Relaxed point defects in Ba2Sc2O5 (Ima2)

Each is one defect in a periodic cell, named by the atoms that it adds and removes. Nearby atoms may have rearranged, and its site needn't be the most stable one. Unless it was free, the lattice is the bulk crystal's, which may come from another functional.

O in place of one Ba atom (Ba19O51Sc20, charge -4), loosely relaxed in r2SCAN:
90
Lattice="-8.1557 3.0321 8.9024 8.1557 3.0321 8.9024 -8.1557 9.0964 -2.9675" pbc="T T T"
Sc -4.191 6.742 -0.367
O -6.003 5.78 -0.191
Ba -1.834 3.194 -0.102
O -0.254 1.602 1.394
O -8.034 7.557 1.488
O -4.097 7.083 1.632
Sc -4.128 8.682 2.709
Sc -4.092 2.584 2.773
Ba -6.232 6.038 2.841
Ba -1.96 6.037 2.841
Sc -7.987 9.123 2.848
O -2.282 9.448 2.789
Sc -0.03 3.005 2.955
O -2.337 3.398 3.025
O -10.429 8.777 3.04
O -5.923 9.481 3.027
O -12.253 11.178 3.865
O -4.069 7.537 4.313
O -0.003 4.584 4.426
O -7.925 7.564 4.396
O -0.273 7.56 4.384
O -8.205 10.642 4.393
O -0.225 1.572 4.465
Ba 1.747 3.011 5.832
Ba -9.891 9.037 5.817
Sc -8.09 6.066 5.906
Sc -0.131 6.054 5.896
O 2.172 6.333 5.902
Sc -4.103 6.488 5.922
Ba -6.284 9.166 5.863
Ba -1.918 9.172 5.881
Ba -6.35 3.076 5.981
Ba -1.857 3.064 5.975
O -5.931 5.731 6.029
Sc -12.299 11.634 6.045
O -5.906 11.837 5.968
O -2.375 11.778 5.952
Sc -16.254 12.129 5.972
O -2.283 5.722 6.063
O -12.285 9.645 6.411
O 4.056 4.069 6.742
O -4.108 8.07 7.075
O -0.052 10.545 7.311
O 0.13 4.549 7.381
O -8.341 4.566 7.387
O -7.964 7.6 7.379
O -0.234 7.576 7.376
O -8.176 10.612 7.363
O -12.325 11.734 8.083
O -6.052 3.247 8.703
Sc 4.042 3.5 8.657
O -10.372 8.976 8.687
Ba 1.769 6.192 8.794
Sc -8.253 9.124 8.841
Sc 0.078 9.168 8.844
Ba -9.954 12.251 8.824
Sc -0.003 3.018 8.858
O -2.166 3.219 8.879
Ba -1.779 5.974 8.914
Sc -4.086 8.683 8.91
Ba -6.373 12.03 8.888
Ba -1.661 12.043 8.901
Ba -6.411 5.934 8.953
O -5.907 9.424 9.096
O -2.26 9.4 9.078
O 4.053 5.162 9.741
O -4.086 6.916 9.831
O -4.07 13.056 9.799
O -8.181 7.598 10.328
O -0.047 7.568 10.348
O -8.327 10.642 10.336
O 0.135 4.585 10.352
Sc -4.121 6.441 11.727
Sc -4.105 12.541 11.746
Ba -6.479 9.141 11.835
Ba -1.724 9.195 11.838
Sc -8.226 12.147 11.814
O -2.213 5.841 11.95
O -6.061 6.07 11.93
Sc 0.065 6.1 11.866
O 2.258 6.394 11.917
O -5.998 11.844 11.91
O -4.079 8.2 12.675
O 0.17 4.559 13.317
O -0.082 7.605 13.329
O -8.169 13.665 13.285
Sc -4.092 8.771 14.569
Ba -1.78 6.037 14.797
O -2.215 9.393 14.828
Ba -6.496 12.031 14.751

O in place of one Ba atom (Ba19O51Sc20, charge -1, atomic moments summing to 0.9 μB), loosely relaxed in r2SCAN:
90
Lattice="-8.1557 3.0321 8.9024 8.1557 3.0321 8.9024 -8.1557 9.0964 -2.9675" pbc="T T T"
Sc -4.132 6.551 -0.228
O -5.873 5.649 0.043
O -4.069 8.128 0.909
O -0.532 1.57 1.372
O -7.994 7.508 1.509
O 0.699 1.199 1.875
Sc -4.042 2.56 2.78
Sc -4.099 8.717 2.757
Ba -6.305 5.928 2.928
Ba -1.818 5.987 2.911
Sc -7.969 9.066 2.902
Sc 0.116 3.075 3.037
O -10.384 8.742 3.008
O -2.223 9.384 2.997
O -2.305 3.393 3.094
O -5.89 9.441 3.214
O -12.195 11.119 3.831
O -4.071 7.065 3.888
O 0.078 4.572 4.431
O -7.957 7.544 4.429
O -0.128 7.539 4.416
O -8.271 10.625 4.415
O -0.151 1.533 4.456
Sc -12.246 11.716 5.724
Sc -4.072 6.457 5.763
Ba -9.919 9.033 5.82
Ba 1.819 2.961 5.921
Ba -6.338 3.074 5.89
Ba -1.794 3.097 5.896
Sc -8.123 6.057 5.915
Sc -0.008 6.05 5.926
Ba -1.798 9.115 5.922
Ba -6.34 9.188 5.919
Sc -8.164 12.115 5.912
O -5.909 5.738 6.016
O -2.226 5.78 6.013
O 2.249 6.313 5.951
O -2.252 11.716 5.961
O -5.91 11.859 6
O -12.237 10.025 6.739
O 4.122 4.004 6.814
O -4.09 8.087 6.885
O 0.088 10.471 7.314
O 0.125 4.511 7.388
O -8.017 7.599 7.386
O -0.074 7.554 7.394
O -8.271 10.587 7.387
O -8.303 4.546 7.46
O -5.94 3.329 8.676
Sc 4.118 3.408 8.716
Ba -10.039 6.273 8.748
Ba -6.334 6.006 8.82
Sc -4.065 8.676 8.763
O -2.238 3.323 8.945
Ba -1.753 6.01 8.881
Ba 1.81 6.065 8.863
O -10.415 8.866 8.914
Sc -8.168 9.101 8.876
Sc 0.154 9.094 8.881
Ba -6.361 12.03 8.869
Ba -9.973 12.2 8.872
O -2.212 9.318 8.993
O -5.925 9.365 8.986
Ba -1.652 11.903 8.966
O -4.017 12.988 9.748
O 4.129 5.088 9.767
O -4.069 6.98 9.794
O -8.072 7.495 10.323
O -8.278 10.607 10.349
O 0.118 4.542 10.365
O -0.049 7.515 10.363
O -8.021 13.592 10.36
Sc -4.061 6.507 11.715
Sc -4.052 12.48 11.66
Ba -6.372 9.13 11.836
Ba -1.701 9.161 11.827
Sc -8.165 12.092 11.835
Sc 0.026 6.036 11.86
O 2.26 6.28 11.94
O -5.916 11.807 11.913
O -2.207 5.785 11.961
O -5.946 6.139 12.072
O -3.999 8.227 12.707
O -8.015 13.633 13.313
O -0.079 7.574 13.356
Sc -4.047 8.692 14.619
Ba -1.75 5.971 14.83
Ba -6.342 11.985 14.765
Sc -8.047 15.016 14.81
O -2.212 9.412 14.885

O in place of one Ba atom (Ba19O51Sc20, charge -3, atomic moments summing to 0.9 μB), loosely relaxed in r2SCAN:
90
Lattice="-8.1557 3.0321 8.9024 8.1557 3.0321 8.9024 -8.1557 9.0964 -2.9675" pbc="T T T"
Sc -8.137 9.09 -2.936
Sc -4.197 6.739 -0.371
O -6.001 5.785 -0.196
Ba -1.84 3.206 -0.104
O -0.253 1.599 1.399
O -8.034 7.563 1.48
O -4.097 7.112 1.615
Sc -4.13 8.692 2.723
Sc -4.09 2.588 2.777
Ba -6.228 6.04 2.839
Ba -1.963 6.043 2.84
O -2.279 9.45 2.795
Sc -0.033 3.025 2.949
Sc -7.997 9.113 2.859
O -2.328 3.398 3.023
O -10.414 8.788 3.034
O -5.932 9.48 3.036
O -12.255 11.189 3.866
O -4.072 7.524 4.31
O -0.004 4.581 4.426
O -7.929 7.563 4.394
O -0.271 7.56 4.388
O -8.21 10.643 4.389
O -0.217 1.566 4.457
Ba 1.752 3.013 5.834
Ba -9.892 9.036 5.825
Sc -8.093 6.063 5.905
Sc -0.128 6.054 5.899
O 2.167 6.328 5.904
Sc -4.104 6.477 5.924
Ba -6.274 9.162 5.867
Ba -1.929 9.164 5.876
Ba -6.358 3.072 5.969
Ba -1.848 3.063 5.969
O -5.936 5.726 6.029
Sc -12.296 11.628 6.002
O -5.903 11.837 5.968
O -2.349 11.789 5.951
O -2.28 5.715 6.061
O -12.285 9.656 6.409
O 4.056 4.072 6.754
O -4.107 8.058 7.078
O -0.054 10.547 7.313
O 0.128 4.546 7.384
O -8.338 4.563 7.395
O -7.968 7.602 7.378
O -0.233 7.578 7.376
O -8.173 10.616 7.364
O -12.329 11.761 8.054
O -6.061 3.235 8.716
Sc 4.052 3.497 8.663
O -10.377 8.986 8.681
Ba 1.775 6.187 8.796
Sc -8.227 9.125 8.842
Sc 0.069 9.157 8.844
Ba -9.947 12.25 8.835
Sc 0.018 3.02 8.862
O -2.164 3.206 8.872
Ba -6.409 5.94 8.948
Ba -1.783 5.977 8.916
Sc -4.091 8.683 8.907
Ba -6.361 12.033 8.89
Ba -1.686 12.042 8.907
O -5.924 9.413 9.086
O -2.261 9.401 9.074
O 4.058 5.155 9.75
O -4.089 6.922 9.837
O -4.071 13.066 9.813
O -8.182 7.597 10.326
O -0.046 7.574 10.346
O -8.328 10.643 10.336
O 0.132 4.58 10.353
Sc -4.12 6.436 11.729
Ba -6.475 9.141 11.839
Ba -1.727 9.189 11.839
Sc -8.221 12.14 11.821
Sc -4.1 12.542 11.754
O -2.209 5.84 11.947
O -6.068 6.07 11.929
Sc 0.064 6.106 11.862
O 2.255 6.395 11.918
O -5.993 11.844 11.912
O -4.079 8.189 12.687
O 0.167 4.554 13.315
O -0.082 7.603 13.329
O -8.164 13.664 13.287
Sc -4.092 8.77 14.578
Ba -1.787 6.038 14.793
O -2.211 9.392 14.83
Ba -6.492 12.025 14.753

O in place of one Sc atom (Ba20O51Sc19, charge +1), loosely relaxed in r2SCAN:
90
Lattice="-8.1557 3.0321 8.9024 8.1557 3.0321 8.9024 -8.1557 9.0964 -2.9675" pbc="T T T"
Sc -4.088 6.496 -0.175
Ba -1.891 3.074 -0.043
Ba -6.353 9.222 -0.035
O -5.898 5.738 0.056
O -4.084 8.092 0.999
O -8.003 7.584 1.448
O -0.167 1.53 1.483
O -8.264 10.582 1.452
Sc -4.084 2.581 2.847
Ba -6.308 5.988 2.907
Ba -1.872 5.987 2.895
Sc -4.086 8.718 2.868
Sc -0.052 3.043 2.965
O -10.359 8.82 3.049
Sc -8.103 9.105 2.964
O -5.945 9.404 3.034
O -2.229 9.411 3.038
O -2.258 3.331 3.087
O -12.248 11.111 3.917
O -4.086 7.093 4.007
O 0.109 4.598 4.449
O -8.023 7.556 4.448
O -8.258 10.632 4.436
O -0.145 7.547 4.457
Sc -12.242 11.849 5.752
Ba -6.388 3.035 5.921
Ba -1.797 3.012 5.922
Ba 1.874 2.993 5.876
Sc -7.954 6.034 5.888
Sc -0.28 6.027 5.897
Sc -4.101 6.513 5.905
Ba -9.988 9.117 5.872
O -2.269 5.727 6.046
O -5.942 5.755 6.039
Ba -6.353 9.169 5.986
Ba -1.832 9.182 5.982
O -5.973 11.795 6.089
O -2.201 11.799 6.083
O 4.052 3.81 6.929
O -4.089 8.191 6.897
O -12.246 10.238 6.892
O 0.061 7.548 7.316
O -8.223 7.562 7.326
O -8.375 4.546 7.358
O 0.208 4.557 7.352
O -8.345 10.588 7.403
O 0.17 10.586 7.4
Sc 4.069 3.344 8.777
Sc 0.047 3.031 8.895
Sc 8.093 3.029 8.895
O -5.996 3.328 8.92
O -2.174 3.324 8.915
Ba -6.522 5.98 8.865
Ba -1.657 5.975 8.885
Ba 1.879 6.103 8.852
Sc -8.233 9.062 8.878
Sc 0.06 9.062 8.88
O -6.031 9.221 8.908
O -2.139 9.213 8.893
Ba -6.381 11.986 8.894
Ba -1.796 11.982 8.898
Ba -9.973 12.256 8.87
Sc -4.086 8.538 8.959
O -10.435 8.769 8.961
O -4.089 6.485 9.326
O -4.088 13.038 9.85
O 4.07 5.028 9.875
O 0.154 4.562 10.383
O -0.013 7.55 10.359
O -8.155 7.553 10.365
O -8.327 10.617 10.357
O -8.064 13.616 10.356
O -4.089 8.458 11.102
Sc -4.089 6.503 11.32
Sc -4.09 12.475 11.732
Ba -6.428 9.18 11.793
Ba -1.748 9.174 11.795
O -5.926 5.926 11.893
O -2.25 5.923 11.884
Sc 0.041 6.074 11.866
Sc -8.23 12.145 11.869
O 2.248 6.362 11.986
O -5.975 11.848 11.951
O -0.111 7.618 13.338
O -8.064 13.662 13.341
O -3.811 9.061 14.351
Ba -1.901 6.049 14.777
O -2.575 9.428 14.84
Ba -6.346 12.135 14.769
O -4.841 9.72 14.945

O in place of one Sc atom (Ba20O51Sc19, charge -1), loosely relaxed in r2SCAN:
90
Lattice="-8.1557 3.0321 8.9024 8.1557 3.0321 8.9024 -8.1557 9.0964 -2.9675" pbc="T T T"
Sc -4.093 6.459 -0.189
Ba -1.947 3.059 -0.108
Ba -6.352 9.186 -0.047
O -5.911 5.722 0.051
O -4.093 8.029 1.032
O -8.006 7.567 1.45
O -8.274 10.572 1.441
O -0.19 1.52 1.481
Sc -4.092 2.555 2.839
Sc -0.066 3.03 2.949
Ba -6.32 5.976 2.917
Ba -1.891 5.981 2.884
Sc -4.099 8.698 2.879
O -10.355 8.823 2.998
Sc -8.132 9.09 2.968
O -5.951 9.391 3.031
O -2.277 3.323 3.102
O -2.254 9.414 3.052
O -12.259 11.078 3.918
O -4.097 7.067 4.005
O 0.099 4.594 4.444
O -8.034 7.55 4.434
O -8.293 10.612 4.431
O -0.154 7.531 4.459
Sc -12.25 11.88 5.735
Ba -6.417 3.044 5.929
Ba -1.803 2.994 5.921
Ba 1.832 2.965 5.876
Sc -8.072 6.042 5.881
Sc -0.312 6.014 5.896
Sc -4.138 6.517 5.907
Ba -10.082 8.953 5.885
Sc -8.154 12.088 5.93
Sc -0.066 12.11 5.923
O -2.302 5.714 6.047
O -5.974 5.766 6.031
Ba -6.403 9.158 5.981
Ba -1.819 9.175 5.984
O -6.004 11.779 6.111
O -2.222 11.788 6.065
O 3.979 3.776 6.926
O -4.107 8.206 6.881
O -12.243 10.371 6.971
O 0.205 4.551 7.342
O 0.057 7.536 7.312
O -8.359 4.519 7.369
O -8.166 7.589 7.355
O -8.394 10.586 7.403
O 0.166 10.579 7.405
Sc 4.033 3.326 8.762
Ba 1.885 6.085 8.838
O -6.002 3.347 8.904
O -2.189 3.368 8.878
Ba -6.558 5.981 8.853
Ba -1.646 5.982 8.88
Sc -8.25 9.062 8.872
Sc 0.055 9.057 8.883
O -6.023 9.248 8.918
O -2.157 9.203 8.893
Ba -6.408 11.981 8.902
Ba -1.798 11.968 8.899
Ba -10.009 12.23 8.861
Sc -4.101 8.526 8.955
O -10.434 8.756 8.976
O -4.102 6.471 9.301
O -4.102 13.015 9.846
O 4.059 5.008 9.872
O 0.133 4.548 10.377
O -0.021 7.54 10.356
O -8.165 7.552 10.374
O -8.358 10.622 10.364
O -8.09 13.614 10.358
O -4.104 8.459 11.1
Sc -4.109 6.509 11.302
Sc -4.102 12.442 11.73
Ba -6.443 9.177 11.773
Ba -1.774 9.158 11.833
O -5.934 5.902 11.884
O -2.273 5.919 11.873
Sc 0.026 6.063 11.862
O -5.987 11.83 11.946
Sc -8.256 12.151 11.877
O 2.246 6.336 11.962
O -0.063 7.593 13.311
O -8.062 13.646 13.346
O -3.392 9.616 14.238
Ba -1.947 6.118 14.78
Ba -6.312 12.106 14.781
O -2.188 9.068 14.919
O -4.2 10.353 15.195

O in place of one Sc atom (Ba20O51Sc19, charge -3), loosely relaxed in r2SCAN:
90
Lattice="-8.1557 3.0321 8.9024 8.1557 3.0321 8.9024 -8.1557 9.0964 -2.9675" pbc="T T T"
Sc -4.09 6.461 -0.213
Ba -6.344 9.232 -0.037
O -5.898 5.763 0.133
O -4.057 8.09 0.941
O -0.163 1.524 1.472
O -7.972 7.598 1.472
Sc -4.049 2.536 2.778
Sc -4.067 8.761 2.808
Sc -0.087 3.051 2.918
Ba -6.253 5.97 2.918
Ba -1.865 5.978 2.9
O -5.895 9.501 2.947
O -2.242 9.498 2.948
O -10.363 8.796 3.049
Sc -8.036 9.129 2.975
O -2.269 3.326 3.112
O -12.215 11.126 3.853
O -4.058 7.169 3.988
O -0.104 1.506 4.409
O 0.041 4.599 4.404
O -7.822 7.599 4.4
O -0.261 7.593 4.418
O -8.27 10.603 4.443
Sc -12.222 11.76 5.735
Ba 1.89 3.127 5.846
O 2.078 6.137 5.794
Ba -6.37 3.061 5.929
Ba -1.754 3.069 5.926
Sc -8.06 6.053 5.862
Sc -0.102 6.068 5.889
Sc -4.048 6.543 5.893
Ba -9.999 8.859 5.861
Sc -8.138 12.08 5.936
Sc -0.038 12.095 5.934
O -2.223 5.764 6.041
Ba -6.343 9.173 5.993
Ba -1.802 9.17 6.004
O -5.8 5.688 6.062
O -5.978 11.802 6.115
O -2.183 11.783 6.131
O 3.176 6.893 6.495
O -12.218 10.118 6.826
O 4.095 3.676 6.937
O -4.074 8.22 6.928
O -8.231 4.472 7.393
O 0.109 4.484 7.386
O -8.03 7.608 7.381
O -0.033 7.593 7.365
O -8.355 10.567 7.414
O 0.19 10.583 7.425
Ba -10.118 6.059 8.534
Ba 1.93 6.096 8.693
Sc 4.082 3.3 8.779
Ba -6.503 5.955 8.847
Ba -1.635 5.971 8.865
O -10.454 8.698 8.93
Sc -8.192 9.056 8.886
Sc 0.06 9.071 8.917
O -5.982 9.295 8.949
O -2.153 9.266 8.922
Ba -6.391 11.981 8.913
Ba -1.756 11.968 8.921
Ba -9.959 12.272 8.856
O -5.928 3.296 8.985
O -2.223 3.339 8.974
Sc -4.069 8.562 8.993
O -4.069 6.522 9.35
O 4.109 5.032 9.799
O -4.067 12.988 9.79
O -8.039 13.626 10.339
O 0.143 4.531 10.38
O -0.014 7.548 10.361
O -8.138 7.562 10.362
O -8.354 10.628 10.363
O -4.068 8.496 11.154
Sc -4.077 6.544 11.338
Sc -4.072 12.472 11.699
Sc 0.123 6.072 11.828
O -5.908 5.93 11.891
O -2.253 5.939 11.905
O 2.3 6.313 11.929
Ba -6.404 9.2 11.866
Ba -1.733 9.162 11.936
O -5.953 11.861 11.937
Sc -8.273 12.176 11.867
O 0.083 7.578 13.274
O -8.081 13.666 13.327
Ba -1.863 6.191 14.726
O -1.854 9.235 14.698
Ba -6.346 12.017 14.762

O in place of one Sc atom (Ba20O51Sc19, charge -5), loosely relaxed in r2SCAN:
90
Lattice="-8.1557 3.0321 8.9024 8.1557 3.0321 8.9024 -8.1557 9.0964 -2.9675" pbc="T T T"
O -4.077 4.566 -1.302
Sc -4.076 6.24 -0.301
Ba -6.302 9.099 -0.053
O -6.044 5.933 0.171
O -4.077 7.996 1.03
O -8.299 10.584 1.433
O -0.174 1.477 1.467
O -8.065 7.623 1.471
Sc -4.076 2.529 2.772
Sc -4.076 8.74 2.818
Sc -0.136 3.012 2.891
Ba -6.291 5.999 2.883
Ba -1.862 5.999 2.883
O -5.917 9.494 2.945
O -2.234 9.493 2.941
O -2.3 3.319 3.046
Sc -8.059 9.135 2.971
O -10.408 8.78 3.098
O -12.233 11.157 3.871
O -4.077 7.146 4.012
O -0.055 4.523 4.353
O -7.839 7.592 4.387
O -0.315 7.591 4.387
O -8.283 10.597 4.437
O 1.885 6.182 5.692
Sc -12.232 11.877 5.731
Ba 1.881 3.152 5.797
Sc -8.096 6.041 5.83
Sc -0.057 6.041 5.83
Ba -6.396 3.07 5.929
Ba -1.757 3.068 5.929
Sc -4.076 6.513 5.911
Ba -10.079 8.848 5.9
Sc -8.112 12.085 5.913
Sc -0.042 12.085 5.913
Ba -6.361 9.144 5.986
Ba -1.791 9.143 5.986
O -5.856 5.698 6.069
O -2.299 5.694 6.066
O -5.959 11.737 6.079
O -2.196 11.734 6.076
O 4.078 3.759 6.943
O -4.076 8.21 6.913
O -12.233 10.366 6.931
O -8.288 4.466 7.361
O 0.134 4.466 7.36
O -8.09 7.606 7.36
O -0.065 7.605 7.36
O -8.319 10.572 7.398
O 0.165 10.573 7.398
Ba -10.239 6.184 8.448
Ba 2.085 6.186 8.448
Sc 4.079 3.267 8.767
Ba -6.564 5.957 8.833
Ba -1.588 5.957 8.834
Ba -10.007 12.131 8.85
O -5.968 3.359 8.936
O -2.183 3.358 8.933
Sc -8.199 9.068 8.907
Sc 0.045 9.068 8.906
O -5.949 9.293 8.915
O -2.203 9.292 8.914
Ba -6.383 11.965 8.882
Ba -1.769 11.966 8.882
Sc -4.076 8.535 8.973
O -10.265 8.964 9.074
O -4.076 6.459 9.287
O 4.078 4.959 9.824
O -4.077 12.995 9.804
O -8.009 13.616 10.335
O 0.177 4.509 10.371
O -8.099 7.542 10.364
O -0.052 7.542 10.364
O -8.244 10.655 10.373
O -4.078 8.391 11.133
Sc -4.076 6.443 11.276
Sc -4.078 12.505 11.717
Sc 0.138 6.044 11.794
O -5.885 5.863 11.89
O -2.268 5.861 11.885
Ba -6.404 9.154 11.902
Ba -1.752 9.153 11.901
Sc -8.247 12.167 11.873
O 2.305 6.353 11.953
O -5.904 11.814 12.003
O 0.057 7.555 13.256
O -8.025 13.63 13.339
O -1.883 9.215 14.593
Ba -1.88 6.184 14.698
Ba -6.234 11.88 14.805

O in place of one Sc atom (Ba20O51Sc19, charge -2, atomic moments summing to 0.9 μB), loosely relaxed in r2SCAN:
90
Lattice="-8.1557 3.0321 8.9024 8.1557 3.0321 8.9024 -8.1557 9.0964 -2.9675" pbc="T T T"
Sc -4.081 6.468 -0.208
Ba -6.348 9.239 -0.039
O -5.878 5.723 0.074
O -4.065 8.083 0.959
O -8.257 10.594 1.436
O -0.168 1.528 1.467
O -7.965 7.589 1.456
Sc -4.045 2.544 2.805
Sc -4.068 8.748 2.828
Sc -0.079 3.047 2.92
Ba -6.293 5.971 2.93
Ba -1.853 5.986 2.892
O -10.353 8.806 3.033
Sc -8.054 9.114 2.968
O -5.897 9.485 2.973
O -2.237 9.478 2.989
O -2.263 3.34 3.129
O -12.217 11.129 3.863
O -4.063 7.145 3.994
O 0.085 4.604 4.421
O -7.854 7.599 4.402
O -0.205 7.574 4.434
O -8.264 10.609 4.435
Sc -12.218 11.779 5.739
O 2.272 6.194 5.824
Ba -1.753 3.04 5.918
Ba -6.384 3.065 5.929
Ba 1.878 3.081 5.871
Sc -0.185 6.049 5.892
Sc -8.091 6.059 5.864
Sc -4.065 6.534 5.9
Ba -9.993 8.888 5.851
Sc -8.142 12.076 5.931
Sc -0.049 12.11 5.927
O -5.827 5.704 6.05
O -2.222 5.758 6.033
Ba -6.341 9.17 5.988
Ba -1.81 9.171 5.99
O -5.982 11.806 6.102
O -2.19 11.783 6.096
O 3.305 6.834 6.439
O -12.216 10.133 6.83
O 4.071 3.75 6.949
O -4.075 8.211 6.926
O 0.013 7.569 7.342
O -8.248 4.482 7.389
O 0.134 4.515 7.371
O -8.05 7.611 7.373
O -8.357 10.576 7.406
O 0.183 10.58 7.416
Ba -10.102 6.068 8.575
Sc 4.072 3.31 8.784
Ba -6.501 5.962 8.839
Ba 1.881 6.07 8.817
O -2.206 3.343 8.949
Ba -1.65 5.976 8.868
O -10.444 8.713 8.926
Sc -8.206 9.058 8.874
Sc 0.062 9.064 8.91
O -2.138 9.238 8.903
O -5.989 9.291 8.942
Ba -6.389 11.986 8.897
Ba -1.754 11.963 8.907
Ba -9.958 12.267 8.859
O -5.939 3.285 8.975
Sc -4.073 8.568 8.989
O -4.074 6.522 9.351
O 4.112 5.03 9.828
O -4.064 12.989 9.8
O -8.048 13.621 10.343
O 0.142 4.542 10.375
O -0.007 7.536 10.353
O -8.142 7.56 10.359
O -8.346 10.633 10.359
O -4.07 8.477 11.147
Sc -4.082 6.525 11.339
Sc -4.073 12.476 11.706
Ba -6.42 9.197 11.805
O -5.911 5.927 11.895
O -2.246 5.94 11.897
Sc 0.084 6.072 11.851
O 2.293 6.312 11.919
Ba -1.736 9.161 11.922
O -5.951 11.856 11.946
Sc -8.257 12.175 11.864
O 0.055 7.575 13.285
O -8.06 13.653 13.341
Ba -1.886 6.193 14.745
O -1.903 9.26 14.704
Ba -6.368 12.106 14.76

O in place of one Sc atom (Ba20O51Sc19, charge -4, atomic moments summing to 0.9 μB), loosely relaxed in r2SCAN:
90
Lattice="-8.1557 3.0321 8.9024 8.1557 3.0321 8.9024 -8.1557 9.0964 -2.9675" pbc="T T T"
O -4.094 4.515 -1.279
Sc -4.063 6.298 -0.268
Ba -6.318 9.136 -0.06
O -6.007 5.846 0.088
O -4.079 7.963 1.019
O -8.286 10.582 1.424
O -0.18 1.492 1.456
O -8.018 7.604 1.458
Sc -4.079 2.543 2.782
Sc -4.077 8.734 2.813
Sc -0.109 3.019 2.897
Ba -6.287 5.991 2.894
Ba -1.868 5.993 2.89
O -5.909 9.495 2.943
O -2.244 9.494 2.937
O -2.29 3.319 3.034
Sc -8.057 9.135 2.961
O -10.389 8.788 3.068
O -12.234 11.144 3.869
O -4.079 7.154 4.015
O -0.043 4.533 4.355
O -7.852 7.592 4.389
O -0.309 7.593 4.386
O -8.285 10.595 4.432
O 1.893 6.203 5.733
Sc -12.231 11.854 5.729
Ba 1.89 3.155 5.808
Sc -0.063 6.049 5.839
Sc -8.097 6.055 5.849
Ba -6.396 3.071 5.918
Ba -1.76 3.068 5.915
Sc -4.08 6.509 5.909
Ba -10.031 8.895 5.888
Sc -8.121 12.079 5.912
Sc -0.031 12.078 5.913
Ba -6.347 9.149 5.974
Ba -1.804 9.146 5.972
O -5.874 5.708 6.055
O -2.295 5.697 6.054
O -2.186 11.748 6.066
O -5.967 11.751 6.068
O -4.076 8.203 6.921
O -12.227 10.329 6.928
O 4.078 3.779 6.952
O -8.288 4.472 7.365
O 0.126 4.465 7.361
O -8.069 7.605 7.36
O -0.085 7.601 7.36
O -8.317 10.573 7.395
O 0.169 10.571 7.395
Ba 2.011 6.094 8.531
Ba -10.163 6.117 8.561
Sc 4.08 3.269 8.767
Ba -6.541 5.954 8.832
Ba -1.612 5.951 8.831
Ba -9.987 12.164 8.847
O -5.963 3.35 8.942
O -2.187 3.344 8.94
Sc -8.169 9.066 8.895
Sc 0.021 9.06 8.89
O -5.952 9.296 8.918
O -2.193 9.293 8.919
Ba -6.388 11.976 8.88
Ba -1.763 11.975 8.879
Sc -4.074 8.532 8.981
O -10.283 8.895 9
O -4.076 6.462 9.297
O 4.077 4.953 9.839
O -4.076 13.003 9.806
O -8.022 13.618 10.328
O 0.182 4.526 10.36
O -8.106 7.545 10.354
O -0.042 7.546 10.356
O -8.278 10.642 10.363
O -4.075 8.412 11.138
Sc -4.076 6.466 11.28
Sc -4.077 12.496 11.711
Sc 0.109 6.052 11.8
O -5.889 5.881 11.883
O -2.262 5.88 11.88
Ba -6.401 9.161 11.911
Ba -1.754 9.165 11.906
Sc -8.248 12.167 11.864
O 2.292 6.356 11.954
O -5.92 11.821 11.975
O 0.029 7.573 13.264
O -8.022 13.629 13.335
O -1.913 9.252 14.649
Ba -1.891 6.183 14.715
Ba -6.267 11.904 14.791

Ba in place of one O atom (Ba21O49Sc20, charge +2), loosely relaxed in r2SCAN:
90
Lattice="-8.1557 3.0321 8.9024 8.1557 3.0321 8.9024 -8.1557 9.0964 -2.9675" pbc="T T T"
Sc -4.111 6.561 -0.211
Ba -1.797 3.174 -0.002
O -5.955 5.871 0.07
Ba -6.64 8.974 0.163
O -4.094 8.309 0.761
O 0.012 1.478 1.418
O -8.284 10.571 1.433
O -8.172 7.554 1.49
Sc -4.088 8.655 2.743
Sc -4.085 2.63 2.758
Sc 0.056 3.011 2.91
O -2.189 3.273 2.957
Ba -6.432 5.988 2.955
Ba -1.749 5.975 2.952
O -10.423 8.844 3.009
Sc -8.282 9.104 3.01
O -5.948 9.302 3.013
O -2.228 9.316 3.012
O -4.084 6.969 3.8
O 0.214 4.551 4.385
O -8.147 7.572 4.436
O -0.061 7.569 4.427
O -8.295 10.617 4.42
Sc -12.024 11.572 5.297
Sc -4.106 6.353 5.703
Ba -6.451 3.159 5.817
Ba -1.698 3.167 5.785
Ba -1.846 9.065 5.848
Ba 1.801 2.883 5.903
O -6.042 5.829 5.855
O -2.174 5.813 5.877
Sc -8.237 6.051 5.898
Sc 0.075 6.056 5.899
Ba -6.354 9.119 5.85
Sc -0.256 12.094 5.895
Ba -9.944 9.016 5.985
O -5.935 11.827 5.969
O -2.298 11.794 5.986
O 2.23 6.421 6.096
O -4.069 2.215 6.362
O 4.061 3.968 6.78
O -4.102 7.972 6.846
O -12.342 10.309 6.827
O -8.312 4.51 7.401
O 0.154 4.534 7.375
O -8.038 7.602 7.384
O -0.152 7.596 7.381
O -8.242 10.562 7.387
O 0.059 10.582 7.369
Sc 4.034 3.468 8.689
Ba -6.411 6.038 8.712
Ba -1.789 6.012 8.719
Sc -4.092 8.627 8.705
O -2.184 3.281 8.821
Ba -6.339 12.049 8.783
Ba -1.848 12.036 8.838
Sc 0.011 3.027 8.856
Ba 1.762 6.185 8.896
O -10.415 8.9 8.945
Sc -8.056 9.067 8.877
Sc -0.11 9.056 8.876
O -5.912 9.369 8.933
O -2.266 9.362 8.917
Ba -9.698 12.023 9.055
O -4.096 13.002 9.617
O 4.064 5.142 9.751
O -4.097 6.996 9.854
O -7.986 7.533 10.34
O -0.195 7.536 10.335
O -8.05 13.61 10.347
O 0.043 4.549 10.352
O -8.174 10.591 10.396
Ba -4.059 4.104 10.663
Sc -4.095 12.538 11.538
Sc -0.034 6.049 11.816
Sc -4.098 6.752 11.822
Ba -6.371 9.241 11.83
Ba -1.81 9.218 11.829
O 2.192 6.336 11.88
Sc -8.062 12.148 11.909
O -5.788 5.707 11.973
O -2.388 5.739 11.963
O -5.925 11.902 11.952
O -4.092 8.399 12.827
O -0.233 7.588 13.299
O -8.043 13.675 13.343
Ba -1.838 5.928 14.763
Sc -4.092 8.756 14.758
Ba -6.4 12.067 14.861
O -2.257 9.439 15.019
